Relaxed structures from a DFT study of Zr on Mo's site in free-standing monolayer 2H-MoTe2

They can include metastable forms and reference structures, such as a clean host or a free molecule. Learned potentials proposed many of the starting structures, and made any amorphous part.

A slab (Mo35Te72Zr, charge +2, net moment 2 μB), relaxed in r2SCAN+rVV10:
108
Lattice="21.2375 0 0 -10.6187 18.3922 0 0 0 20" pbc="T T F"
Te 3.532 2.043 8.229
Te 7.086 2.045 8.206
Te 10.619 2.048 8.193
Te 14.155 2.047 8.205
Te 17.711 2.04 8.225
Te 0 2.188 8.168
Te 5.312 5.115 8.197
Te 8.849 5.113 8.205
Te 12.39 5.111 8.205
Te 15.926 5.114 8.201
Te -1.782 5.176 8.17
Te 1.786 5.176 8.169
Te -3.544 8.188 8.201
Te 0 8.192 8.208
Te 3.547 8.189 8.203
Te 7.086 8.174 8.196
Te 10.618 8.176 8.205
Te 14.156 8.175 8.194
Te -5.303 11.229 8.201
Te -1.764 11.245 8.196
Te 1.768 11.244 8.196
Te 5.303 11.23 8.203
Te 8.847 11.238 8.199
Te 12.393 11.237 8.204
Te -7.031 14.266 8.167
Te -3.524 14.3 8.211
Te 0.001 14.301 8.195
Te 3.526 14.301 8.21
Te 7.033 14.263 8.169
Te 10.618 14.314 8.231
Te -8.726 17.303 8.167
Te 8.726 17.303 8.168
Te -5.249 17.352 8.168
Te -1.755 17.374 8.2
Te 1.758 17.372 8.2
Te 5.249 17.351 8.171
Zr 0.003 0.001 10
Mo 10.622 0.013 10
Mo 5.318 3.078 10
Mo 8.86 3.065 10
Mo 12.38 3.062 10
Mo 15.929 3.07 10
Mo -1.792 3.197 10
Mo 1.789 3.197 10
Mo -3.542 6.145 10
Mo 0.004 6.135 10
Mo 3.545 6.144 10
Mo 7.072 6.137 10
Mo 10.621 6.132 10
Mo 14.163 6.142 10
Mo -1.775 9.213 10
Mo 1.773 9.211 10.001
Mo 5.324 9.19 10.001
Mo 8.843 9.202 10.001
Mo 12.395 9.194 10
Mo 15.92 9.189 10
Mo -3.533 12.248 10
Mo 10.617 12.247 10
Mo -7.065 12.264 10
Mo 0.003 12.262 10.001
Mo 3.533 12.254 10.001
Mo 7.071 12.257 10.001
Mo -8.748 15.247 10
Mo 8.747 15.25 10
Mo -5.31 15.328 10
Mo -1.751 15.332 10
Mo 1.753 15.329 10.001
Mo 5.312 15.325 10.001
Mo -6.956 18.352 10
Mo -3.532 18.382 10
Mo 3.53 18.388 10
Mo 6.957 18.352 10
Te 3.532 2.043 11.771
Te 7.086 2.045 11.794
Te 10.619 2.048 11.807
Te 14.155 2.047 11.796
Te 17.71 2.04 11.775
Te 0 2.189 11.832
Te 5.312 5.115 11.803
Te 8.85 5.113 11.795
Te 12.39 5.111 11.795
Te 15.926 5.114 11.799
Te -1.782 5.177 11.83
Te 1.786 5.175 11.832
Te -3.544 8.188 11.8
Te -0.001 8.192 11.793
Te 3.547 8.188 11.798
Te 7.086 8.173 11.806
Te 10.619 8.176 11.796
Te 14.156 8.175 11.806
Te -5.303 11.229 11.799
Te -1.765 11.245 11.805
Te 1.768 11.244 11.806
Te 5.304 11.23 11.799
Te 8.847 11.238 11.803
Te 12.394 11.237 11.797
Te -7.031 14.266 11.833
Te -3.524 14.3 11.788
Te 0 14.301 11.806
Te 3.526 14.302 11.792
Te 7.033 14.263 11.833
Te 10.618 14.315 11.769
Te -8.725 17.303 11.833
Te 8.726 17.304 11.832
Te -5.249 17.352 11.832
Te -1.755 17.374 11.8
Te 1.758 17.372 11.801
Te 5.248 17.351 11.83

A slab (Mo35Te72Zr, charge +2), relaxed in r2SCAN+rVV10:
108
Lattice="21.2375 0 0 -10.6187 18.3922 0 0 0 20" pbc="T T F"
Te 0.002 2.165 8.146
Te -8.742 17.31 8.143
Te 3.535 2.04 8.218
Te 7.087 2.045 8.197
Te 10.622 2.049 8.181
Te 14.159 2.041 8.194
Te 17.719 2.035 8.239
Te 5.315 5.114 8.196
Te 8.852 5.11 8.195
Te 12.394 5.11 8.203
Te 15.931 5.112 8.196
Te -1.777 5.162 8.157
Te 1.78 5.15 8.176
Te -3.544 8.183 8.201
Te 0.004 8.185 8.205
Te 3.546 8.184 8.19
Te 7.086 8.174 8.18
Te 10.623 8.178 8.202
Te 14.157 8.173 8.178
Te -5.303 11.232 8.201
Te -1.763 11.244 8.181
Te 1.765 11.244 8.181
Te 5.31 11.23 8.198
Te 8.848 11.242 8.193
Te 12.393 11.241 8.196
Te -7.037 14.272 8.16
Te -3.529 14.304 8.207
Te 0.001 14.3 8.182
Te 3.533 14.301 8.208
Te 7.036 14.273 8.151
Te 10.622 14.327 8.238
Te 5.26 17.349 8.151
Te 8.742 17.308 8.163
Te -5.268 17.359 8.178
Te -1.758 17.371 8.192
Te 1.762 17.375 8.2
Zr 0.022 0.008 10.002
Mo 10.615 0.021 9.992
Mo 5.319 3.071 9.995
Mo 8.864 3.06 9.992
Mo 12.386 3.051 9.993
Mo 15.917 3.071 9.995
Mo -1.764 3.194 9.998
Mo 1.791 3.152 9.997
Mo -3.527 6.13 9.994
Mo -0.009 6.12 9.994
Mo 3.541 6.143 9.992
Mo 7.082 6.145 9.991
Mo 10.618 6.13 9.992
Mo 14.171 6.149 9.993
Mo -1.772 9.218 9.992
Mo 1.783 9.216 9.99
Mo 5.325 9.182 9.99
Mo 8.836 9.2 9.992
Mo 12.41 9.197 9.993
Mo 15.908 9.185 9.993
Mo -3.522 12.249 9.993
Mo 3.529 12.244 9.99
Mo 10.618 12.248 9.995
Mo -7.073 12.271 9.995
Mo 0 12.262 9.99
Mo 7.079 12.278 9.992
Mo 8.733 15.247 9.997
Mo -8.737 15.27 9.999
Mo -5.323 15.325 9.996
Mo -1.746 15.328 9.992
Mo 1.75 15.326 9.991
Mo 5.329 15.338 9.993
Mo 6.952 18.33 9.997
Mo -6.996 18.366 9.998
Mo -3.528 18.388 9.994
Mo 3.554 18.384 9.993
Te 3.537 2.042 11.776
Te 7.089 2.046 11.791
Te 10.622 2.049 11.803
Te 14.157 2.041 11.794
Te 17.717 2.036 11.756
Te 5.316 5.117 11.789
Te 8.852 5.111 11.788
Te 12.393 5.11 11.782
Te 15.93 5.113 11.793
Te -1.777 5.166 11.834
Te 1.781 5.154 11.813
Te -3.543 8.185 11.785
Te 0.005 8.187 11.778
Te 3.546 8.186 11.791
Te 7.085 8.174 11.802
Te 10.621 8.177 11.782
Te 14.157 8.173 11.808
Te -5.302 11.231 11.786
Te -1.761 11.244 11.801
Te 1.766 11.244 11.798
Te 5.308 11.229 11.783
Te 8.846 11.24 11.793
Te 12.393 11.239 11.793
Te -7.035 14.27 11.834
Te -3.526 14.302 11.78
Te 0.002 14.299 11.8
Te 3.531 14.299 11.775
Te 7.033 14.271 11.838
Te 10.622 14.325 11.756
Te 5.257 17.347 11.839
Te 8.739 17.306 11.835
Te -5.265 17.359 11.814
Te -1.757 17.371 11.793
Te 1.761 17.374 11.784
Te 0.002 2.169 11.852
Te -8.739 17.309 11.857

A slab (Mo35Te72Zr, net moment 2 μB), relaxed in r2SCAN+rVV10:
108
Lattice="21.2375 0 0 -10.6187 18.3922 0 0 0 20" pbc="T T F"
Te 0.002 2.169 8.145
Te -8.739 17.309 8.144
Te 3.543 2.046 8.204
Te 7.085 2.045 8.208
Te 10.618 2.046 8.202
Te 14.157 2.042 8.2
Te 17.716 2.04 8.24
Te 1.785 5.142 8.209
Te 5.314 5.114 8.207
Te 8.852 5.111 8.199
Te 12.39 5.109 8.207
Te 15.929 5.113 8.202
Te -1.778 5.168 8.169
Te -3.541 8.186 8.206
Te 0.005 8.19 8.205
Te 3.544 8.188 8.191
Te 7.081 8.173 8.201
Te 10.619 8.176 8.207
Te 14.158 8.174 8.195
Te -5.301 11.234 8.206
Te -1.765 11.244 8.194
Te 1.767 11.242 8.199
Te 5.302 11.23 8.202
Te 8.847 11.24 8.2
Te 12.392 11.238 8.202
Te -7.032 14.268 8.169
Te -3.524 14.303 8.206
Te 0 14.302 8.199
Te 3.526 14.298 8.206
Te 7.03 14.265 8.169
Te 10.625 14.323 8.241
Te 5.251 17.349 8.169
Te 8.742 17.309 8.178
Te -5.274 17.367 8.209
Te -1.757 17.368 8.192
Te 1.757 17.371 8.202
Zr 0.043 0.023 10
Mo 3.59 0.01 10
Mo 10.614 0.002 9.997
Mo 1.803 3.104 10
Mo 5.31 3.067 9.999
Mo 8.855 3.073 9.998
Mo 12.39 3.058 9.997
Mo 15.917 3.072 9.998
Mo -1.763 3.189 9.999
Mo -3.536 6.139 9.997
Mo -0.016 6.147 9.998
Mo 7.089 6.133 9.998
Mo 10.617 6.13 9.997
Mo 14.163 6.14 9.997
Mo 3.553 6.168 9.998
Mo -1.767 9.213 9.997
Mo 1.781 9.205 9.997
Mo 5.308 9.192 9.997
Mo 8.843 9.202 9.997
Mo 12.399 9.196 9.997
Mo 15.92 9.192 9.997
Mo 10.619 12.248 9.998
Mo -7.07 12.262 9.998
Mo -3.524 12.256 9.997
Mo -0.002 12.261 9.997
Mo 3.534 12.254 9.997
Mo 7.068 12.258 9.997
Mo -8.737 15.271 9.999
Mo -5.305 15.307 9.999
Mo -1.756 15.333 9.998
Mo 1.76 15.326 9.997
Mo 5.302 15.323 9.997
Mo 8.74 15.254 9.998
Mo 6.962 18.336 9.998
Mo -3.503 18.385 9.999
Mo 3.531 18.385 9.997
Te 3.543 2.047 11.795
Te 7.086 2.046 11.789
Te 10.618 2.046 11.793
Te 14.156 2.042 11.794
Te 17.716 2.041 11.756
Te 1.785 5.143 11.788
Te 5.314 5.115 11.789
Te 8.852 5.111 11.796
Te 12.39 5.109 11.787
Te 15.928 5.113 11.792
Te -1.778 5.17 11.827
Te -3.541 8.186 11.789
Te 0.005 8.191 11.79
Te 3.544 8.189 11.803
Te 7.081 8.173 11.793
Te 10.619 8.176 11.787
Te 14.158 8.174 11.799
Te -5.3 11.233 11.789
Te -1.764 11.243 11.8
Te 1.767 11.242 11.795
Te 5.302 11.23 11.792
Te 8.846 11.24 11.794
Te 12.392 11.238 11.793
Te -7.031 14.267 11.828
Te -3.523 14.302 11.79
Te 0 14.302 11.795
Te 3.526 14.298 11.788
Te 7.03 14.265 11.825
Te 10.624 14.323 11.756
Te 5.25 17.349 11.825
Te 8.741 17.308 11.821
Te -5.273 17.367 11.789
Te -1.756 17.368 11.804
Te 1.757 17.37 11.792
Te 0.001 2.17 11.854
Te -8.739 17.308 11.856

A slab (Mo35Te72Zr), relaxed in r2SCAN+rVV10:
108
Lattice="21.2375 0 0 -10.6187 18.3922 0 0 0 20" pbc="T T F"
Te -8.771 17.324 8.1
Te 3.552 2.04 8.192
Te 7.092 2.043 8.192
Te 10.624 2.041 8.187
Te 14.17 2.036 8.19
Te 0.012 2.153 8.162
Te 1.785 5.136 8.206
Te 5.317 5.108 8.2
Te 8.857 5.108 8.187
Te 12.398 5.103 8.198
Te 15.939 5.102 8.189
Te -1.771 5.166 8.152
Te -3.537 8.181 8.198
Te 0.007 8.186 8.193
Te 3.548 8.186 8.182
Te 7.084 8.172 8.199
Te 10.623 8.169 8.189
Te 14.161 8.172 8.188
Te -5.302 11.237 8.187
Te -1.767 11.245 8.184
Te 1.772 11.24 8.194
Te 5.305 11.229 8.185
Te 8.853 11.234 8.205
Te 12.393 11.229 8.197
Te -7.078 14.29 8.211
Te -3.535 14.302 8.189
Te -0.002 14.3 8.185
Te 3.534 14.294 8.197
Te 7.065 14.279 8.215
Te 10.627 14.294 8.197
Te 5.261 17.343 8.158
Te 8.76 17.304 8.164
Te -5.295 17.375 8.208
Te -1.762 17.364 8.185
Te 1.767 17.364 8.199
Te 17.74 2.019 8.253
Mo 3.54 0.009 9.996
Mo 7.109 0.002 9.988
Mo 10.616 0 9.985
Mo 12.397 3.048 9.985
Mo 1.83 3.092 9.996
Mo 5.32 3.054 9.991
Mo 8.861 3.069 9.985
Mo 15.926 3.067 9.99
Mo -1.732 3.204 9.995
Mo -3.526 6.126 9.987
Mo -0.023 6.144 9.99
Mo 7.092 6.125 9.988
Mo 10.623 6.128 9.986
Mo 14.177 6.132 9.985
Mo 3.555 6.166 9.99
Mo -5.312 9.198 9.985
Mo -1.762 9.212 9.985
Mo 1.782 9.197 9.988
Mo 5.305 9.199 9.99
Mo 8.86 9.187 9.991
Mo 12.391 9.183 9.989
Mo 7.057 12.229 9.996
Mo 14.171 12.235 9.991
Mo -3.533 12.258 9.985
Mo -0.002 12.263 9.985
Mo 3.545 12.252 9.99
Mo 10.632 12.257 9.997
Mo -5.293 15.318 9.991
Mo -1.764 15.322 9.985
Mo 1.761 15.312 9.988
Mo 5.285 15.339 9.996
Mo 8.859 15.263 10.002
Mo 12.378 15.32 10
Mo 6.982 18.292 9.999
Zr -10.557 18.357 10.003
Mo 3.55 18.384 9.99
Te 17.736 2.025 11.737
Te 3.557 2.042 11.796
Te 7.097 2.043 11.784
Te 10.624 2.041 11.782
Te 14.166 2.039 11.786
Te 0.011 2.159 11.836
Te 1.786 5.141 11.778
Te 5.319 5.11 11.779
Te 8.859 5.107 11.785
Te 12.398 5.103 11.772
Te 15.938 5.106 11.785
Te -1.774 5.173 11.83
Te -3.538 8.183 11.773
Te 0.005 8.19 11.781
Te 3.545 8.187 11.797
Te 7.084 8.17 11.78
Te 10.625 8.164 11.787
Te 14.164 8.17 11.784
Te -5.297 11.234 11.787
Te -1.767 11.245 11.786
Te 1.768 11.24 11.78
Te 5.3 11.226 11.8
Te 8.852 11.228 11.785
Te 12.398 11.223 11.788
Te -7.071 14.286 11.777
Te -3.53 14.3 11.785
Te -0.004 14.299 11.786
Te 3.528 14.293 11.786
Te 7.06 14.276 11.783
Te 10.629 14.29 11.804
Te 5.253 17.344 11.832
Te 8.757 17.306 11.841
Te -5.289 17.374 11.775
Te -1.76 17.363 11.786
Te 1.763 17.365 11.775
Te -8.765 17.323 11.9

A slab (Mo35Te72Zr, charge +1, net moment 3 μB), relaxed in r2SCAN+rVV10:
108
Lattice="21.2375 0 0 -10.6187 18.3922 0 0 0 20" pbc="T T F"
Te 3.534 2.039 8.23
Te 7.086 2.044 8.206
Te 10.62 2.048 8.197
Te 14.154 2.044 8.205
Te 17.707 2.04 8.231
Te 0.002 2.186 8.168
Te 5.314 5.115 8.205
Te 8.851 5.11 8.208
Te 12.389 5.11 8.207
Te 15.927 5.114 8.204
Te -1.781 5.172 8.172
Te 1.785 5.172 8.172
Te -3.545 8.186 8.204
Te 0.002 8.19 8.212
Te 3.548 8.187 8.206
Te 7.084 8.172 8.198
Te 10.62 8.174 8.207
Te 14.156 8.172 8.197
Te -5.301 11.228 8.204
Te -1.763 11.242 8.199
Te 1.768 11.242 8.199
Te 5.304 11.228 8.205
Te 8.848 11.235 8.207
Te 12.393 11.235 8.204
Te -7.03 14.262 8.171
Te -3.524 14.298 8.212
Te 0.002 14.301 8.199
Te 3.528 14.298 8.214
Te 7.034 14.262 8.173
Te 10.621 14.313 8.232
Te -8.724 17.3 8.167
Te 8.73 17.3 8.169
Te -5.247 17.351 8.172
Te -1.754 17.371 8.204
Te 1.758 17.371 8.205
Te 5.251 17.351 8.173
Zr 0.004 0.001 10
Mo 10.621 0.014 10.001
Mo 5.319 3.072 10.001
Mo 8.856 3.061 10.001
Mo 12.384 3.061 10.001
Mo 15.921 3.072 10
Mo -1.789 3.191 10
Mo 1.792 3.191 10
Mo -3.536 6.143 10
Mo 0.002 6.131 10.001
Mo 3.539 6.143 10.002
Mo 7.079 6.138 10.002
Mo 10.621 6.132 10.001
Mo 14.161 6.138 10
Mo -1.775 9.209 10.001
Mo 1.778 9.209 10.002
Mo 5.323 9.191 10.002
Mo 8.844 9.193 10.002
Mo 12.397 9.194 10.001
Mo 15.919 9.19 10.001
Mo -3.531 12.25 10.001
Mo 3.534 12.249 10.002
Mo -7.067 12.257 10.001
Mo 0.002 12.262 10.002
Mo 7.069 12.258 10.002
Mo 10.622 12.251 10.001
Mo -8.748 15.247 10
Mo 8.753 15.247 10.001
Mo -5.308 15.327 10.001
Mo -1.753 15.327 10.001
Mo 1.757 15.327 10.002
Mo 5.311 15.327 10.002
Mo -6.959 18.348 10
Mo 6.963 18.349 10.001
Mo -3.529 18.384 10.001
Mo 3.532 18.385 10.001
Te 3.533 2.039 11.77
Te 7.086 2.044 11.796
Te 10.62 2.049 11.805
Te 14.155 2.045 11.796
Te 17.707 2.04 11.771
Te 0.002 2.184 11.831
Te 5.314 5.114 11.798
Te 8.852 5.11 11.795
Te 12.39 5.11 11.795
Te 15.927 5.114 11.797
Te -1.782 5.171 11.829
Te 1.785 5.171 11.83
Te -3.545 8.186 11.798
Te 0.001 8.189 11.79
Te 3.548 8.186 11.798
Te 7.085 8.172 11.806
Te 10.621 8.174 11.795
Te 14.156 8.172 11.804
Te -5.302 11.228 11.798
Te -1.764 11.242 11.804
Te 1.767 11.242 11.805
Te 5.305 11.228 11.8
Te 8.848 11.235 11.797
Te 12.394 11.235 11.797
Te -7.03 14.263 11.829
Te -3.525 14.298 11.79
Te 0.001 14.301 11.804
Te 3.528 14.298 11.79
Te 7.035 14.263 11.83
Te 10.621 14.314 11.77
Te -8.726 17.301 11.833
Te 8.731 17.302 11.832
Te -5.247 17.351 11.829
Te -1.755 17.371 11.798
Te 1.758 17.372 11.798
Te 5.251 17.352 11.829

A slab (Mo35Te72Zr, charge +1, net moment 1 μB), relaxed in r2SCAN+rVV10:
108
Lattice="21.2375 0 0 -10.6187 18.3922 0 0 0 20" pbc="T T F"
Te 3.532 2.039 8.233
Te 7.086 2.044 8.206
Te 10.62 2.048 8.198
Te 14.154 2.043 8.205
Te 17.708 2.041 8.232
Te 0.003 2.184 8.163
Te 5.313 5.116 8.206
Te 8.85 5.11 8.209
Te 12.389 5.11 8.208
Te 15.927 5.114 8.205
Te -1.779 5.17 8.17
Te 1.784 5.172 8.169
Te -3.545 8.186 8.205
Te 0.002 8.189 8.215
Te 3.547 8.187 8.207
Te 7.084 8.174 8.199
Te 10.619 8.175 8.209
Te 14.155 8.173 8.197
Te -5.302 11.23 8.205
Te -1.764 11.243 8.2
Te 1.767 11.243 8.201
Te 5.304 11.23 8.208
Te 8.846 11.236 8.207
Te 12.392 11.237 8.206
Te -7.031 14.266 8.168
Te -3.526 14.299 8.215
Te 0.002 14.3 8.2
Te 3.528 14.298 8.215
Te 7.035 14.265 8.176
Te 10.621 14.315 8.234
Te -8.725 17.303 8.162
Te 8.736 17.305 8.169
Te -5.249 17.351 8.168
Te -1.756 17.371 8.206
Te 1.759 17.37 8.207
Te 5.254 17.352 8.176
Zr 0.014 0.007 9.999
Mo 10.62 0.014 10.002
Mo 5.319 3.072 10.001
Mo 8.856 3.06 10.002
Mo 12.385 3.061 10.001
Mo 15.919 3.071 10.001
Mo -1.79 3.195 10
Mo 1.791 3.198 10
Mo -3.533 6.141 10.001
Mo 0.003 6.127 10.001
Mo 3.536 6.14 10.002
Mo 7.078 6.139 10.003
Mo 10.62 6.132 10.002
Mo 14.162 6.139 10.001
Mo -1.776 9.21 10.002
Mo 1.778 9.21 10.003
Mo 5.322 9.191 10.004
Mo 8.843 9.195 10.003
Mo 12.398 9.195 10.001
Mo 15.917 9.19 10.001
Mo -3.531 12.249 10.002
Mo -7.068 12.263 10.001
Mo 0.001 12.262 10.003
Mo 3.533 12.251 10.005
Mo 7.07 12.259 10.004
Mo 10.619 12.251 10.002
Mo -8.745 15.245 10
Mo -5.312 15.331 10.001
Mo -1.753 15.327 10.002
Mo 1.757 15.326 10.004
Mo 5.31 15.327 10.003
Mo 8.755 15.254 10.002
Mo -6.954 18.345 10
Mo 6.969 18.349 10.002
Mo -3.533 18.383 10.001
Mo 3.533 18.386 10.002
Te 3.531 2.038 11.767
Te 7.085 2.044 11.796
Te 10.621 2.049 11.806
Te 14.155 2.044 11.798
Te 17.708 2.042 11.77
Te 0.003 2.183 11.837
Te 5.313 5.114 11.798
Te 8.851 5.11 11.795
Te 12.39 5.11 11.795
Te 15.928 5.114 11.796
Te -1.78 5.17 11.832
Te 1.783 5.17 11.834
Te -3.546 8.185 11.797
Te 0 8.188 11.79
Te 3.547 8.185 11.799
Te 7.085 8.173 11.807
Te 10.621 8.175 11.796
Te 14.155 8.173 11.805
Te -5.303 11.229 11.797
Te -1.766 11.242 11.805
Te 1.766 11.243 11.807
Te 5.304 11.23 11.801
Te 8.848 11.237 11.799
Te 12.393 11.237 11.797
Te -7.031 14.266 11.833
Te -3.528 14.299 11.788
Te 0.001 14.301 11.806
Te 3.528 14.299 11.793
Te 7.037 14.267 11.83
Te 10.622 14.317 11.769
Te -8.726 17.303 11.838
Te 8.738 17.306 11.832
Te -5.25 17.351 11.833
Te -1.757 17.372 11.798
Te 1.759 17.372 11.799
Te 5.255 17.354 11.829

A slab (Mo35Te72Zr, charge +1, net moment 3 μB), relaxed in HSE06:
108
Lattice="21.0747 0 0 -10.5374 18.2512 0 0 0 20" pbc="T T F"
Te 3.509 2.025 8.245
Te 7.033 2.026 8.211
Te 10.538 2.032 8.203
Te 14.043 2.027 8.211
Te 17.567 2.026 8.245
Te 0 2.175 8.177
Te -1.769 5.136 8.175
Te 1.77 5.136 8.174
Te 5.272 5.077 8.21
Te 8.782 5.07 8.214
Te 12.294 5.07 8.214
Te 15.804 5.077 8.212
Te -3.519 8.124 8.21
Te 0 8.127 8.218
Te 3.52 8.124 8.209
Te 7.03 8.109 8.203
Te 10.538 8.11 8.214
Te 14.046 8.109 8.204
Te -5.261 11.141 8.21
Te 5.262 11.141 8.208
Te 8.777 11.147 8.21
Te 12.299 11.147 8.211
Te -1.752 11.156 8.205
Te 1.752 11.156 8.204
Te -6.974 14.151 8.174
Te -3.499 14.188 8.219
Te 0 14.191 8.204
Te 3.5 14.188 8.218
Te 6.975 14.151 8.172
Te 10.538 14.198 8.245
Te -8.654 17.163 8.176
Te -5.205 17.216 8.175
Te -1.741 17.237 8.21
Te 1.742 17.237 8.209
Te 5.206 17.216 8.174
Te 8.655 17.163 8.176
Zr 0.001 0 10.003
Mo 10.538 0.012 10
Mo 8.788 3.036 10
Mo 12.288 3.036 10
Mo 5.285 3.052 10.001
Mo 15.789 3.051 10.001
Mo -1.777 3.181 10.002
Mo 1.778 3.181 10.001
Mo -3.508 6.098 10
Mo 0 6.084 10
Mo 3.509 6.097 10
Mo 7.023 6.091 10
Mo 10.538 6.083 10
Mo 14.052 6.092 10
Mo -1.763 9.138 10
Mo 1.764 9.138 9.999
Mo 5.28 9.119 9.999
Mo 8.774 9.123 9.999
Mo 12.302 9.123 10
Mo 15.795 9.119 10
Mo 10.538 12.147 10
Mo -7.011 12.164 10
Mo -3.505 12.155 10
Mo 0.001 12.168 9.999
Mo 3.506 12.155 9.998
Mo 7.011 12.164 9.999
Mo -8.671 15.122 10.001
Mo 8.672 15.121 10
Mo -5.269 15.209 10.001
Mo -1.741 15.21 10
Mo 1.742 15.209 9.999
Mo 5.27 15.209 9.999
Mo -6.895 18.2 10.002
Mo -3.502 18.24 10
Mo 3.503 18.241 10
Mo 6.895 18.2 10.001
Te 3.509 2.026 11.757
Te 7.033 2.027 11.789
Te 10.538 2.032 11.796
Te 14.042 2.026 11.79
Te 17.567 2.025 11.757
Te 0.001 2.177 11.826
Te -1.769 5.137 11.827
Te 1.77 5.137 11.826
Te 5.272 5.078 11.789
Te 8.782 5.07 11.786
Te 12.293 5.07 11.786
Te 15.803 5.077 11.79
Te -3.519 8.125 11.79
Te 0.001 8.128 11.781
Te 3.52 8.125 11.789
Te 7.029 8.109 11.796
Te 10.538 8.111 11.786
Te 14.046 8.109 11.797
Te -5.261 11.141 11.79
Te 5.262 11.141 11.789
Te 8.776 11.147 11.789
Te 12.299 11.147 11.79
Te -1.751 11.156 11.794
Te 1.753 11.156 11.794
Te 6.975 14.15 11.825
Te -6.974 14.15 11.827
Te -3.498 14.188 11.781
Te 0.001 14.191 11.794
Te 3.5 14.187 11.78
Te 10.537 14.199 11.756
Te -8.653 17.162 11.828
Te -5.204 17.215 11.827
Te -1.741 17.237 11.79
Te 1.742 17.237 11.789
Te 5.205 17.215 11.826
Te 8.653 17.161 11.826

A slab (Mo35Te72Zr, net moment 2 μB), relaxed in HSE06:
108
Lattice="21.0747 0 0 -10.5374 18.2512 0 0 0 20" pbc="T T F"
Te 3.516 2.03 8.209
Te 7.031 2.029 8.215
Te 10.536 2.03 8.21
Te 14.047 2.024 8.209
Te 0.001 2.159 8.153
Te -1.766 5.133 8.172
Te 1.769 5.103 8.217
Te 5.273 5.074 8.215
Te 8.784 5.071 8.206
Te 12.295 5.069 8.216
Te 15.806 5.074 8.211
Te -3.515 8.123 8.214
Te 0.004 8.127 8.212
Te 3.515 8.124 8.199
Te 7.026 8.109 8.21
Te 10.537 8.113 8.216
Te 14.048 8.11 8.203
Te -5.26 11.146 8.214
Te 5.259 11.141 8.209
Te -1.752 11.156 8.202
Te 1.752 11.154 8.207
Te 8.776 11.152 8.208
Te 12.297 11.151 8.21
Te -6.975 14.156 8.171
Te -3.498 14.192 8.213
Te -0.002 14.191 8.207
Te 3.496 14.186 8.214
Te 6.97 14.152 8.171
Te -8.667 17.173 8.151
Te -5.234 17.233 8.217
Te -1.744 17.234 8.199
Te 1.741 17.236 8.21
Te 5.205 17.212 8.172
Te 8.666 17.17 8.187
Te 17.58 2.025 8.256
Te 10.544 14.211 8.255
Zr 0.038 0.022 10.003
Mo 3.565 0.014 9.999
Mo 10.531 0 9.998
Mo 5.268 3.042 9.998
Mo 12.294 3.033 9.998
Mo 1.796 3.081 9.999
Mo 8.787 3.05 9.998
Mo 15.789 3.05 9.999
Mo -1.748 3.179 10
Mo -3.508 6.092 9.999
Mo -0.02 6.1 9.998
Mo 3.524 6.12 9.998
Mo 7.035 6.084 9.998
Mo 10.535 6.082 9.998
Mo 14.054 6.092 9.999
Mo -1.754 9.142 9.998
Mo 1.766 9.132 9.997
Mo 5.265 9.12 9.997
Mo 8.774 9.131 9.998
Mo 12.304 9.124 9.998
Mo 15.797 9.121 9.998
Mo 10.536 12.148 9.999
Mo -7.015 12.168 9.998
Mo -3.498 12.161 9.998
Mo -0.003 12.166 9.997
Mo 3.505 12.158 9.997
Mo 7.01 12.162 9.997
Mo -8.658 15.148 9.999
Mo 8.659 15.126 9.999
Mo -5.266 15.185 9.998
Mo -1.745 15.215 9.998
Mo 1.745 15.207 9.998
Mo 5.259 15.203 9.998
Mo -3.475 18.243 9.998
Mo 3.501 18.241 9.998
Mo 6.893 18.187 10
Te 17.58 2.025 11.744
Te 10.543 14.212 11.743
Te 3.517 2.03 11.789
Te 7.031 2.029 11.781
Te 10.535 2.029 11.786
Te 14.046 2.023 11.789
Te 0.002 2.162 11.848
Te -1.765 5.135 11.826
Te 1.769 5.104 11.779
Te 5.273 5.075 11.781
Te 8.784 5.071 11.79
Te 12.294 5.069 11.781
Te 15.805 5.074 11.787
Te -3.514 8.124 11.783
Te 0.004 8.128 11.783
Te 3.515 8.124 11.797
Te 7.025 8.109 11.786
Te 10.537 8.113 11.78
Te 14.048 8.111 11.793
Te -5.26 11.146 11.783
Te 5.259 11.141 11.785
Te -1.752 11.156 11.794
Te 1.752 11.154 11.788
Te 8.775 11.152 11.788
Te 12.297 11.15 11.786
Te -6.975 14.155 11.826
Te -3.497 14.191 11.783
Te -0.002 14.191 11.788
Te 3.496 14.186 11.781
Te 6.97 14.151 11.824
Te -8.666 17.172 11.849
Te -5.233 17.233 11.78
Te -1.743 17.233 11.797
Te 1.741 17.235 11.786
Te 5.203 17.211 11.825
Te 8.663 17.167 11.814
